Relaxed surfaces of MgSiBP3 (Cc)

Miller indices refer to the conventional cell with roughly a = 11.0 Å, b = 6.4 Å, c = 6.0 Å, beta = 90.5°. A slab's termination, or an adsorbate's site, needn't be the most stable one. Unless it was free, the lattice is the bulk crystal's, which may come from another functional.

A (100) slab (4 B, 4 Mg, 12 P and 4 Si atoms), relaxed in r2SCAN with the first 10 atoms held:
24
Lattice="5.8668 0 0 0 6.3923 0 0 0 23.67" pbc="T T F"
Mg 2.866 1.032 10.864
Mg 5.799 5.361 10.864
P 5.346 1.445 10.968
P 2.413 4.948 10.968
B 0.022 2.277 12.701
B 2.955 4.115 12.701
P 2.047 2.35 12.858
P 4.98 4.042 12.858
P 5.189 1.116 14.175
P 2.256 5.276 14.175
P 4.987 0.831 7.383
P 2.053 5.561 7.383
B 3.113 0.705 7.796
B 0.179 5.687 7.796
P 2.255 2.171 8.547
P 5.188 4.221 8.547
Si 0.047 2.135 8.966
Si 2.98 4.257 8.966
Si 2.922 1.086 14.557
Si 5.855 5.307 14.557
Mg 0.15 2.256 16.332
Mg 3.083 4.137 16.332
P 2.603 1.648 16.638
P 5.536 4.744 16.638

A (010) slab (8 B, 8 Mg, 24 P and 8 Si atoms), relaxed in r2SCAN:
48
Lattice="5.8668 0 0 -0.0203 11.0829 0 0 0 25.4122" pbc="T T F"
P 2.001 2.062 7.133
P 2.282 8.845 7.296
Mg 0.054 5.561 7.546
P 2.555 5.683 7.565
B 0.288 1.793 7.794
Si 0.263 9.251 7.816
P 5.218 0.143 7.871
Mg 2.761 0.016 8.358
P 5.144 3.325 8.457
Si 2.846 3.647 8.481
B 2.865 7.41 8.579
P 4.922 7.583 8.688
P 2.006 7.523 10.374
Mg 5.713 0.039 10.477
B -0.011 7.397 10.466
Si 5.831 3.646 10.601
P 2.211 3.356 10.657
P 2.359 0.127 10.876
P 5.285 5.681 11.287
P 5.136 8.903 11.593
Mg 2.822 5.562 11.68
Si 2.869 9.177 11.654
B 2.889 1.84 11.771
P 4.92 1.992 11.865
P 1.986 1.992 13.547
B 5.822 1.84 13.641
Mg 5.756 5.562 13.732
P 2.202 8.903 13.819
Si 5.802 9.177 13.759
P 2.351 5.681 14.125
P 5.293 0.127 14.536
P 5.144 3.356 14.755
Si 2.898 3.646 14.811
Mg 2.779 0.039 14.935
B 2.922 7.397 14.947
P 4.939 7.523 15.038
P 1.988 7.583 16.724
B 5.798 7.41 16.833
Si 5.78 3.647 16.931
P 2.211 3.325 16.955
Mg 5.694 0.016 17.054
P 2.284 0.143 17.542
B 3.221 1.793 17.618
Si 3.196 9.251 17.596
P 5.489 5.683 17.847
Mg 2.987 5.561 17.866
P 5.216 8.845 18.116
P 4.934 2.062 18.279

A (110) slab (4 B, 4 Mg, 12 P and 4 Si atoms), relaxed in r2SCAN with the first 8 atoms held:
24
Lattice="5.8668 0 0 -0.0102 6.3971 0 0 0 23.8133" pbc="T T F"
P 5.326 5.636 10.81
B 0.011 1.156 10.955
P 2.036 1.328 10.97
Mg 2.846 5.339 11.116
P 5.179 1.853 12.697
Si 2.924 2.064 12.918
Mg 5.779 4.308 12.903
P 2.392 4.193 13.313
P 5.157 4.869 7.075
Mg 0.011 0.845 7.572
P 2.535 1.086 7.604
Si 3.222 5.434 7.882
P 2.197 3.895 9.055
Si 5.813 4.253 9.138
B 2.946 2.072 9.348
P 4.977 2.176 9.503
P 2.237 0.729 14.618
Si 5.845 1.036 14.768
B 2.901 5.272 14.909
P 4.909 5.392 15.084
B 0.163 4.162 16.01
Mg 2.88 2.297 16.504
P 5.405 2.381 16.492
P 1.944 4.563 16.493

A (310) slab (8 B, 8 Mg, 24 P and 8 Si atoms), relaxed in r2SCAN with the first 24 atoms held:
48
Lattice="5.8668 0 0 -0.0102 11.0746 0 0 0 25.6191" pbc="T T F"
P 5.179 5.404 10.359
P 5.326 9.624 10.616
Si 2.924 5.477 10.655
Mg 2.846 9.214 10.732
B 2.945 1.729 10.78
P 4.97 1.744 10.953
P 2.246 3.472 11.476
B 0.011 0.137 11.7
Si 5.858 3.692 11.687
P 2.036 0.279 11.799
Mg 5.779 7.428 11.765
P 2.392 7.123 12.062
P 5.169 10.944 13.557
P 5.326 4.09 13.815
Mg 2.846 3.68 13.931
Si 2.914 11.017 13.854
B 2.935 7.269 13.979
P 4.96 7.284 14.151
P 2.236 9.012 14.674
B 0.001 5.678 14.899
Si 5.847 9.233 14.885
Mg 5.779 1.893 14.963
P 2.026 5.819 14.998
P 2.392 1.588 15.26
P 5.244 10.903 7.045
P 5.625 4.119 7.176
Mg 3.139 3.775 7.484
P 4.932 7.274 7.866
P 2.193 9.039 8.146
Si 3.358 10.904 8.052
B 3.087 7.374 8.208
Mg 5.773 1.976 8.463
B 5.849 5.587 8.48
Si 5.815 9.275 8.468
P 2.03 5.807 8.595
P 2.423 1.62 8.828
P 5.122 5.449 16.769
Si 2.832 5.586 17.112
P 5.296 9.573 17.054
B 2.875 1.738 17.175
Mg 2.804 9.118 17.23
P 4.859 1.691 17.492
Si 0.105 3.536 17.488
B 0.18 0.191 17.605
P 2.23 3.491 17.906
P 1.956 0.24 18.081
Mg 0.15 7.39 18.197
P 2.589 7.058 18.695
